Relaxed structures from a DFT study of MeSO3H adsorbed on amorphous SiO2 with 4.1 OH per nm²

They can include metastable forms and reference structures, such as a clean host or a free molecule. Learned potentials proposed many of the starting structures, and made any amorphous part.

A slab (CH16O63SSi29), relaxed in r2SCAN+rVV10 with the first 34 atoms held:
110
Lattice="12.0481 0 0 -0.1842 12.0409 0 0 0 32" pbc="T T F"
H 6.495 8.504 5
H 1.397 2.37 5.221
H 5.891 4.253 5.189
H 11.44 11.547 5.236
O 0.269 11.591 5.618
O 0.771 2.226 5.933
O 8.161 3.645 6.092
H 10.633 4.226 6.212
Si 6.606 3.958 6.436
Si 6.571 8.685 6.449
Si 0.771 0.764 6.654
O 7.192 10.182 6.744
H 2.94 4.14 6.884
Si 9.444 3.98 7.027
O 5.941 2.668 7.147
O 7.549 7.546 7.092
O 5.076 8.57 7.086
O 2.237 0.405 7.21
O 6.488 5.182 7.481
O 9.145 0.083 7.704
O 11.695 0.874 7.784
O 9.067 5.368 7.81
O 3.884 10.753 7.875
O 9.703 2.679 7.951
Si 7.654 6.183 7.968
Si 7.948 10.878 8
Si 3.326 0.06 8.346
Si 10.2 1.178 8.301
Si 4.285 9.267 8.312
O 8.806 9.659 8.647
O 2.967 8.441 8.835
O 6.863 11.426 9.101
O 5.329 9.28 9.562
O 2.308 11.819 9.685
Si 3.019 4.296 8.326
O 3.048 5.891 8.459
O 4.472 1.159 8.654
Si 5.36 2.508 8.659
O 4.379 3.736 8.999
O 1.797 3.604 9.134
O 7.322 6.443 9.528
Si 2.849 7.022 9.562
O 6.534 2.6 9.779
O 10.341 1.087 9.901
O 1.384 6.792 10.218
Si 9.177 9.475 10.224
O 11.715 3.272 10.518
O 10.645 10.036 10.516
Si 1.277 3.324 10.645
O 4.114 7.038 10.594
O 9.036 3.176 10.722
O 9 7.963 10.749
Si 7.086 11.497 10.707
Si 10.443 2.363 10.907
Si 4.969 8.403 10.925
Si 7.616 2.43 10.97
Si 7.669 7.06 10.977
Si 1.993 0.296 11.133
O 7.967 0.857 11.067
O 8.126 10.336 11.108
O 1.956 1.94 11.201
O 0.303 11.837 11.354
O 6.398 7.932 11.521
O 1.647 4.604 11.603
Si 1.131 6.158 11.693
O 5.829 11.361 11.71
Si 11.382 10.645 11.821
O 4.002 9.273 11.873
O 7.976 5.927 12.075
H 4.1 5.239 12.284
O 11.67 6.198 12.282
O 2.737 11.625 12.255
O 10.711 1.849 12.4
O 0.194 9.4 12.384
O 7.088 2.815 12.45
H 3.828 3.486 12.577
O 1.913 7.226 12.651
H 5.438 4.215 12.863
C 4.363 4.378 12.895
O 10.301 11.299 12.861
Si 3.368 10.298 12.964
H 7.894 10.258 13.267
Si 1.135 8.497 13.35
Si 5.938 11.348 13.37
Si 10.263 0.755 13.504
Si 8.583 5.629 13.549
O 9.283 4.158 13.59
Si 7.338 1.963 13.837
O 6.2 0.824 13.898
O 8.749 1.164 13.917
Si 11.312 6.49 13.872
O 9.718 6.73 13.941
O 2.279 9.503 13.871
O 7.16 10.425 13.866
O 4.551 10.764 13.939
H 10.156 4.122 14.01
O 0.106 7.787 14.391
S 3.921 4.755 14.554
O 2.497 4.861 14.688
O 11.656 5.164 14.748
O 7.419 5.561 14.667
H 6.529 5.956 14.666
O 11.23 0.791 14.794
H 0.545 4.953 14.886
O 4.73 5.875 14.97
O 6.982 2.936 15.09
H 7.316 3.858 15.067
H 5.298 3.278 15.317
O 4.317 3.464 15.346
H 11.062 1.419 15.497

A slab (CH16O63SSi29), relaxed in r2SCAN+rVV10 with the first 34 atoms held:
110
Lattice="12.0481 0 0 -0.1842 12.0409 0 0 0 32" pbc="T T F"
H 6.495 8.504 5
H 1.397 2.37 5.221
H 5.891 4.253 5.189
H 11.44 11.547 5.236
O 0.269 11.591 5.618
O 0.771 2.226 5.933
O 8.161 3.645 6.092
H 10.633 4.226 6.212
Si 6.606 3.958 6.436
Si 6.571 8.685 6.449
Si 0.771 0.764 6.654
O 7.192 10.182 6.744
H 2.94 4.14 6.884
Si 9.444 3.98 7.027
O 5.941 2.668 7.147
O 7.549 7.546 7.092
O 5.076 8.57 7.086
O 2.237 0.405 7.21
O 6.488 5.182 7.481
O 9.145 0.083 7.704
O 11.695 0.874 7.784
O 9.067 5.368 7.81
O 3.884 10.753 7.875
O 9.703 2.679 7.951
Si 7.654 6.183 7.968
Si 7.948 10.878 8
Si 3.326 0.06 8.346
Si 10.2 1.178 8.301
Si 4.285 9.267 8.312
O 8.806 9.659 8.647
O 2.967 8.441 8.835
O 6.863 11.426 9.101
O 5.329 9.28 9.562
O 2.308 11.819 9.685
Si 3.022 4.306 8.324
O 3.056 5.901 8.452
O 4.471 1.159 8.656
Si 5.359 2.509 8.659
O 4.376 3.734 8.994
O 1.792 3.629 9.135
O 7.32 6.452 9.522
Si 2.864 7.021 9.569
O 6.531 2.602 9.78
O 10.348 1.104 9.902
O 1.41 6.771 10.246
Si 9.172 9.479 10.225
O 11.709 3.307 10.517
O 10.637 10.046 10.52
Si 1.273 3.336 10.64
O 4.129 7.042 10.592
O 9.027 3.184 10.739
O 9.007 7.967 10.746
Si 7.086 11.508 10.707
Si 10.442 2.385 10.901
Si 4.982 8.397 10.927
Si 7.603 2.439 10.982
Si 7.68 7.055 10.971
Si 1.985 0.294 11.126
O 7.97 0.866 11.059
O 8.118 10.338 11.111
O 1.929 1.935 11.18
O 0.302 11.825 11.361
O 6.415 7.931 11.524
O 1.679 4.581 11.639
Si 1.165 6.141 11.723
O 5.832 11.385 11.721
Si 11.377 10.639 11.829
O 4.02 9.278 11.879
O 8.031 5.904 12.033
O 11.7 6.168 12.313
O 2.737 11.638 12.255
O 10.74 1.86 12.388
O 0.184 9.388 12.388
O 7.061 2.809 12.462
O 1.925 7.222 12.683
O 10.309 11.302 12.88
Si 3.369 10.303 12.956
H 2.865 2.986 13.051
H 7.836 10.192 13.226
Si 1.131 8.493 13.357
Si 5.938 11.357 13.378
Si 10.276 0.779 13.486
Si 8.589 5.599 13.522
O 9.287 4.126 13.588
H 4.307 2.176 13.731
Si 7.35 1.967 13.844
O 6.209 0.824 13.94
O 8.747 1.137 13.882
O 4.687 4.993 13.918
Si 11.326 6.469 13.898
O 2.271 9.517 13.864
O 7.158 10.427 13.867
O 4.539 10.789 13.941
C 3.394 2.722 13.961
O 9.726 6.682 13.963
H 10.132 4.063 14.057
H 6.434 5.627 14.262
O 0.098 7.792 14.402
H 2.755 2.143 14.625
O 7.355 5.6 14.575
O 11.259 1 14.753
S 3.803 4.229 14.764
O 11.689 5.17 14.798
H 0.566 5 15.034
O 7.054 2.927 15.124
H 7.371 3.851 15.053
O 2.597 4.849 15.237
H 11.065 0.559 15.581
H 5.474 3.383 15.766
O 4.59 3.75 16.037

A slab (CH16O63SSi29), relaxed in r2SCAN+rVV10 with the first 34 atoms held:
110
Lattice="12.0481 0 0 -0.1842 12.0409 0 0 0 32" pbc="T T F"
H 6.495 8.504 5
H 1.397 2.37 5.221
H 5.891 4.253 5.189
H 11.44 11.547 5.236
O 0.269 11.591 5.618
O 0.771 2.226 5.933
O 8.161 3.645 6.092
H 10.633 4.226 6.212
Si 6.606 3.958 6.436
Si 6.571 8.685 6.449
Si 0.771 0.764 6.654
O 7.192 10.182 6.744
H 2.94 4.14 6.884
Si 9.444 3.98 7.027
O 5.941 2.668 7.147
O 7.549 7.546 7.092
O 5.076 8.57 7.086
O 2.237 0.405 7.21
O 6.488 5.182 7.481
O 9.145 0.083 7.704
O 11.695 0.874 7.784
O 9.067 5.368 7.81
O 3.884 10.753 7.875
O 9.703 2.679 7.951
Si 7.654 6.183 7.968
Si 7.948 10.878 8
Si 3.326 0.06 8.346
Si 10.2 1.178 8.301
Si 4.285 9.267 8.312
O 8.806 9.659 8.647
O 2.967 8.441 8.835
O 6.863 11.426 9.101
O 5.329 9.28 9.562
O 2.308 11.819 9.685
Si 3.014 4.298 8.326
O 3.019 5.893 8.459
O 4.472 1.163 8.66
Si 5.364 2.514 8.667
O 4.377 3.742 8.993
O 1.795 3.598 9.136
O 7.322 6.421 9.534
Si 2.851 7.02 9.572
O 6.524 2.622 9.81
O 10.35 1.097 9.902
Si 9.2 9.475 10.216
O 1.408 6.779 10.274
O 11.724 3.279 10.543
O 10.68 10.012 10.506
Si 1.289 3.313 10.649
O 4.135 7.028 10.578
O 9.007 7.96 10.711
Si 7.109 11.488 10.705
O 9.037 3.182 10.774
Si 10.448 2.364 10.916
Si 4.967 8.399 10.911
O 7.965 0.86 11.036
Si 7.608 2.432 11.006
Si 7.664 7.08 10.964
Si 2.014 0.287 11.142
O 8.174 10.355 11.103
O 1.963 1.926 11.2
O 0.34 11.795 11.386
O 6.412 7.99 11.492
O 1.706 4.569 11.628
Si 1.182 6.122 11.747
O 5.867 11.325 11.731
Si 11.42 10.59 11.823
O 3.98 9.257 11.854
O 7.95 6.035 12.156
O 2.786 11.632 12.256
O 10.72 1.836 12.405
O 11.724 6.132 12.354
O 0.223 9.326 12.366
O 7.113 2.755 12.514
O 1.97 7.184 12.705
H 3.523 3.456 12.857
O 10.363 11.247 12.884
Si 3.373 10.28 12.952
Si 1.169 8.459 13.365
Si 5.957 11.273 13.381
Si 10.311 0.72 13.503
H 8.028 10.428 13.568
Si 8.268 6.414 13.719
O 9.714 7.169 13.747
O 8.748 0.965 13.831
O 6.221 0.732 13.95
Si 7.384 1.859 13.875
H 4.435 2.302 13.885
C 3.841 3.215 13.869
Si 11.21 6.59 13.853
O 2.282 9.507 13.875
O 7.129 10.261 13.876
O 4.57 10.688 13.942
H 7.024 8.253 14.161
H 4.381 4.047 14.316
O 1.778 1.697 14.394
O 7.118 7.316 14.381
O 0.158 7.757 14.421
O 8.415 5.043 14.585
H 0.047 1.138 14.773
S 2.385 2.936 14.807
O 1.596 4.131 14.848
O 11.13 5.312 14.849
O 11.155 0.919 14.853
H 9.329 4.888 14.888
H 11.929 4.775 14.98
H 7.558 3.694 15.076
O 7.213 2.781 15.167
O 2.929 2.76 16.288
H 3.246 1.853 16.416

A slab (CH16O63SSi29), relaxed in r2SCAN+rVV10 with the first 34 atoms held:
110
Lattice="12.0481 0 0 -0.1842 12.0409 0 0 0 32" pbc="T T F"
H 6.495 8.504 5
H 1.397 2.37 5.221
H 5.891 4.253 5.189
H 11.44 11.547 5.236
O 0.269 11.591 5.618
O 0.771 2.226 5.933
O 8.161 3.645 6.092
H 10.633 4.226 6.212
Si 6.606 3.958 6.436
Si 6.571 8.685 6.449
Si 0.771 0.764 6.654
O 7.192 10.182 6.744
H 2.94 4.14 6.884
Si 9.444 3.98 7.027
O 5.941 2.668 7.147
O 7.549 7.546 7.092
O 5.076 8.57 7.086
O 2.237 0.405 7.21
O 6.488 5.182 7.481
O 9.145 0.083 7.704
O 11.695 0.874 7.784
O 9.067 5.368 7.81
O 3.884 10.753 7.875
O 9.703 2.679 7.951
Si 7.654 6.183 7.968
Si 7.948 10.878 8
Si 3.326 0.06 8.346
Si 10.2 1.178 8.301
Si 4.285 9.267 8.312
O 8.806 9.659 8.647
O 2.967 8.441 8.835
O 6.863 11.426 9.101
O 5.329 9.28 9.562
O 2.308 11.819 9.685
Si 3.005 4.283 8.332
O 2.983 5.878 8.473
O 4.473 1.163 8.661
Si 5.364 2.515 8.667
O 4.381 3.746 8.99
O 1.802 3.549 9.139
O 7.322 6.42 9.534
Si 2.843 7.021 9.574
O 6.536 2.618 9.8
O 10.353 1.095 9.903
Si 9.201 9.47 10.213
O 1.4 6.817 10.286
O 10.686 10 10.491
O 11.743 3.263 10.584
O 4.139 7.022 10.566
Si 1.314 3.303 10.671
O 9.004 7.958 10.714
Si 7.106 11.486 10.704
O 9.048 3.172 10.793
Si 10.459 2.354 10.927
Si 4.964 8.393 10.909
O 7.964 0.857 11.048
Si 7.609 2.431 11.004
Si 7.66 7.077 10.965
Si 2.023 0.276 11.149
O 8.183 10.36 11.105
O 1.975 1.913 11.231
O 0.345 11.782 11.393
O 6.412 7.993 11.489
O 1.744 4.589 11.589
Si 1.189 6.119 11.743
O 5.862 11.314 11.722
Si 11.435 10.563 11.806
O 3.975 9.239 11.859
O 7.943 6.032 12.155
O 11.728 6.12 12.344
O 2.792 11.607 12.252
O 10.713 1.796 12.417
O 0.227 9.303 12.361
O 7.099 2.76 12.506
O 1.974 7.166 12.721
O 10.36 11.21 12.868
Si 3.37 10.261 12.961
H 3.571 2.801 13.374
Si 1.167 8.439 13.373
H 7.981 10.325 13.384
Si 5.946 11.264 13.374
Si 10.249 0.664 13.46
Si 8.26 6.417 13.719
O 9.709 7.169 13.737
O 8.725 0.982 13.845
Si 11.201 6.571 13.841
O 6.203 0.724 13.938
Si 7.34 1.868 13.867
O 2.272 9.495 13.881
O 7.139 10.263 13.85
O 4.572 10.665 13.944
H 7.014 8.258 14.168
O 1.009 3.529 14.254
O 7.112 7.32 14.38
O 0.144 7.741 14.419
O 1.706 1.199 14.548
C 3.554 2.929 14.454
O 8.408 5.047 14.587
H 0.75 0.956 14.702
H 3.831 3.945 14.731
O 11.162 0.753 14.822
H 11.831 4.612 14.752
O 11.118 5.283 14.82
H 9.332 4.903 14.874
H 4.201 2.209 14.951
S 1.911 2.686 15.02
H 7.537 3.705 15.064
O 7.214 2.784 15.165
H 10.792 1.217 15.578
O 1.834 2.779 16.444

A slab (H12O60Si29), relaxed in r2SCAN+rVV10 with the first 34 atoms held:
101
Lattice="12.0481 0 0 -0.1842 12.0409 0 0 0 28" pbc="T T F"
H 6.495 8.504 5
H 1.397 2.37 5.221
H 5.891 4.253 5.189
H 11.44 11.547 5.236
O 0.269 11.591 5.618
O 0.771 2.226 5.933
O 8.161 3.645 6.092
H 10.633 4.226 6.212
Si 6.606 3.958 6.436
Si 6.571 8.685 6.449
Si 0.771 0.764 6.654
O 7.192 10.182 6.744
H 2.94 4.14 6.884
Si 9.444 3.98 7.027
O 5.941 2.668 7.147
O 7.549 7.546 7.092
O 5.076 8.57 7.086
O 2.237 0.405 7.21
O 6.488 5.182 7.481
O 9.145 0.083 7.704
O 11.695 0.874 7.784
O 9.067 5.368 7.81
O 3.884 10.753 7.875
O 9.703 2.679 7.951
Si 7.654 6.183 7.968
Si 7.948 10.878 8
Si 3.326 0.06 8.346
Si 10.2 1.178 8.301
Si 4.285 9.267 8.312
O 8.806 9.659 8.647
O 2.967 8.441 8.835
O 6.863 11.426 9.101
O 5.329 9.28 9.562
O 2.308 11.819 9.685
Si 3.013 4.296 8.33
O 3.022 5.893 8.46
O 4.471 1.162 8.656
Si 5.362 2.512 8.663
O 4.378 3.741 8.989
O 1.798 3.609 9.158
O 7.308 6.463 9.517
Si 2.858 7.021 9.57
O 6.535 2.615 9.784
O 10.346 1.095 9.902
Si 9.182 9.481 10.221
O 1.411 6.794 10.272
O 10.66 10.024 10.503
O 11.723 3.279 10.557
O 4.135 7.033 10.583
Si 1.291 3.317 10.672
O 9.003 7.969 10.745
Si 7.088 11.499 10.708
O 9.034 3.171 10.758
Si 10.445 2.361 10.921
Si 4.975 8.399 10.921
Si 7.598 2.44 10.996
Si 7.668 7.071 10.96
Si 2.003 0.289 11.136
O 7.951 0.865 11.059
O 8.147 10.353 11.107
O 1.956 1.925 11.213
O 0.318 11.815 11.358
O 6.406 7.941 11.529
O 1.685 4.582 11.65
Si 1.169 6.131 11.733
O 5.838 11.336 11.718
Si 11.401 10.619 11.809
O 3.992 9.251 11.874
O 7.988 5.912 12.024
O 11.7 6.161 12.324
O 2.747 11.614 12.258
O 10.732 1.815 12.403
O 0.215 9.361 12.353
O 7.06 2.808 12.477
O 1.93 7.185 12.727
O 10.336 11.261 12.871
Si 3.372 10.287 12.961
H 7.937 10.312 13.344
Si 1.14 8.488 13.354
Si 5.942 11.328 13.378
Si 10.253 0.723 13.491
Si 8.577 5.633 13.499
O 9.285 4.178 13.564
O 8.719 1.067 13.843
O 6.193 0.796 13.914
Si 7.334 1.94 13.853
Si 11.277 6.522 13.873
O 9.685 6.771 13.888
O 2.277 9.499 13.878
O 7.138 10.363 13.876
O 4.557 10.727 13.944
H 10.077 4.114 14.115
O 0.088 7.805 14.4
O 7.368 5.612 14.591
H 6.693 6.294 14.567
O 11.168 0.839 14.822
O 11.538 5.234 14.845
H 7.191 3.81 15.077
O 7.189 2.847 15.166
H 0.377 5.047 15.157
H 10.747 1.155 15.622
